Relaxed point defects in Zr5C4 (R-3m)

Each is one defect in a periodic cell, named by the atoms that it adds and removes. Nearby atoms may have rearranged, and its site needn't be the most stable one. Unless it was free, the lattice is the bulk crystal's, which may come from another functional.

Fe in place of one Zr atom (C36FeZr44, net moment 4.2 μB), relaxed in r2SCAN:
81
Lattice="-5.0222 -8.6987 0 10.0444 0 0 0 3.8661 13.4991" pbc="T T T"
Zr 0 -5.801 0.005
Zr -1.674 -2.898 0.004
Zr 1.674 -2.898 0.004
Zr 0 0 0.001
C -3.349 -7.734 1.368
C 0 -7.732 1.362
C 3.349 -7.734 1.368
C -1.673 -4.833 1.364
C 1.673 -4.833 1.364
C 5.022 -4.834 1.364
C 0 -1.931 1.37
C 3.347 -1.932 1.364
C 6.697 -1.932 1.364
Zr 3.345 -3.869 2.641
Zr 6.7 -3.869 2.641
Zr 5.022 -0.961 2.641
Zr -1.676 -6.766 2.651
Zr 1.676 -6.766 2.651
Zr 5.022 -6.767 2.654
Zr 0 -3.865 2.651
Zr 1.672 -0.964 2.654
Zr 8.372 -0.964 2.654
C -3.348 -5.805 4.133
C 0 -5.799 4.137
C 3.348 -5.805 4.133
C -1.669 -2.897 4.134
C 1.669 -2.897 4.134
C 5.022 -2.899 4.109
C 3.344 0.003 4.134
C 6.7 0.003 4.134
C 0 0 4.169
Zr -1.677 -4.83 5.291
Zr 1.677 -4.83 5.291
Zr 5.022 -4.822 5.271
Zr 0 -1.933 5.316
Zr 3.356 -1.938 5.271
Zr 6.688 -1.938 5.271
Zr 1.673 0.967 5.316
Zr 5.022 0.964 5.29
Zr 8.372 0.967 5.316
Zr -3.381 -5.84 8.209
Zr 0 -5.8 8.209
Zr 3.381 -5.84 8.209
Zr -1.656 -2.852 8.208
Zr 1.656 -2.852 8.208
Zr 5.022 -2.9 8.199
Zr 3.297 -0.008 8.209
Zr 6.748 -0.008 8.209
Fe 0 0 8.438
C -1.679 -4.83 9.333
C 1.679 -4.83 9.333
C 5.022 0.96 9.333
C 5.022 -4.837 9.361
C 0 -1.906 9.361
C 3.345 -1.931 9.361
C 6.7 -1.931 9.361
C 1.651 0.953 9.362
C 8.393 0.953 9.362
Zr -3.347 -3.867 10.847
Zr 0 -3.856 10.845
Zr 3.347 -3.867 10.847
Zr 5.022 -0.965 10.847
Zr 3.339 1.928 10.846
Zr 6.705 1.928 10.846
Zr -1.661 -0.96 10.852
Zr 1.661 -0.96 10.852
Zr 0 1.919 10.852
C -1.675 -2.903 12.122
C 1.675 -2.903 12.122
C 5.022 -2.9 12.121
C 0 0.001 12.127
C 3.35 0.001 12.122
C 6.694 0.001 12.122
C 1.676 2.901 12.122
C 5.022 2.9 12.111
C 8.369 2.901 12.122
Zr -1.675 -4.832 13.497
Zr 1.675 -4.832 13.497
Zr -3.348 -1.934 13.497
Zr 3.348 -1.934 13.497
Zr 5.022 0.967 13.496

Fe in place of one C atom (C35FeZr45, net moment 0.9 μB), relaxed in r2SCAN:
81
Lattice="-5.0222 -8.6987 0 10.0444 0 0 0 3.8661 13.4991" pbc="T T T"
C -3.346 -7.731 1.378
C 0 -7.727 1.352
C 3.346 -7.731 1.378
C -1.669 -4.834 1.352
C 1.669 -4.834 1.352
C 5.022 -4.85 1.362
C 0 -1.936 1.376
C 3.333 -1.924 1.359
C 6.711 -1.924 1.359
Zr -1.672 -6.765 2.614
Zr 1.672 -6.765 2.614
Zr 5.022 -6.736 2.638
Zr 0 -3.867 2.613
Zr 3.351 -3.863 2.626
Zr 6.693 -3.863 2.626
Zr 1.699 -0.981 2.64
Zr 5.022 -0.971 2.625
Zr 8.346 -0.981 2.64
C -3.346 -5.761 4.099
C 0 -5.799 4.142
C 3.346 -5.761 4.099
C -1.706 -2.921 4.099
C 1.706 -2.921 4.099
C 5.022 -2.899 4.117
C 3.382 -0.017 4.099
C 6.662 -0.017 4.099
Fe 0 -0.001 4.787
Zr -1.7 -4.818 5.253
Zr 1.7 -4.818 5.253
Zr 5.022 -4.844 5.27
Zr 3.338 -1.927 5.269
Zr 6.706 -1.927 5.269
Zr 5.022 0.937 5.253
Zr 0 -2.154 5.402
Zr 1.864 1.076 5.401
Zr 8.181 1.076 5.401
Zr 0 -0.003 8.081
Zr -3.342 -5.784 8.229
Zr 0 -5.798 8.22
Zr 3.342 -5.784 8.229
Zr -1.684 -2.912 8.226
Zr 1.684 -2.912 8.226
Zr 5.022 -2.899 8.207
Zr 3.364 -0.003 8.227
Zr 6.68 -0.003 8.227
C 0 -1.931 9.348
C 1.672 0.966 9.341
C 8.373 0.966 9.341
C -1.669 -4.836 9.376
C 1.669 -4.836 9.376
C 5.022 -4.828 9.371
C 3.353 -1.936 9.371
C 6.692 -1.936 9.371
C 5.022 0.973 9.373
Zr 0 -3.859 10.844
Zr -1.663 -0.962 10.82
Zr 1.663 -0.962 10.82
Zr 0 1.923 10.829
Zr 3.343 1.931 10.847
Zr 6.701 1.931 10.847
Zr -3.351 -3.864 10.855
Zr 3.351 -3.864 10.855
Zr 5.022 -0.971 10.85
C -1.676 -2.899 12.124
C 1.676 -2.899 12.124
C 5.022 -2.901 12.131
C 0 0.003 12.111
C 3.348 0.001 12.129
C 6.697 0.001 12.129
C 1.671 2.899 12.127
C 5.022 2.898 12.127
C 8.373 2.899 12.127
Zr -1.674 -4.831 13.479
Zr 1.674 -4.831 13.479
Zr -3.343 -1.93 13.477
Zr 0 -1.931 13.475
Zr 3.343 -1.93 13.477
Zr 1.673 0.964 13.475
Zr 5.022 0.966 13.476
Zr 8.372 0.964 13.475
Zr 0 3.862 13.494
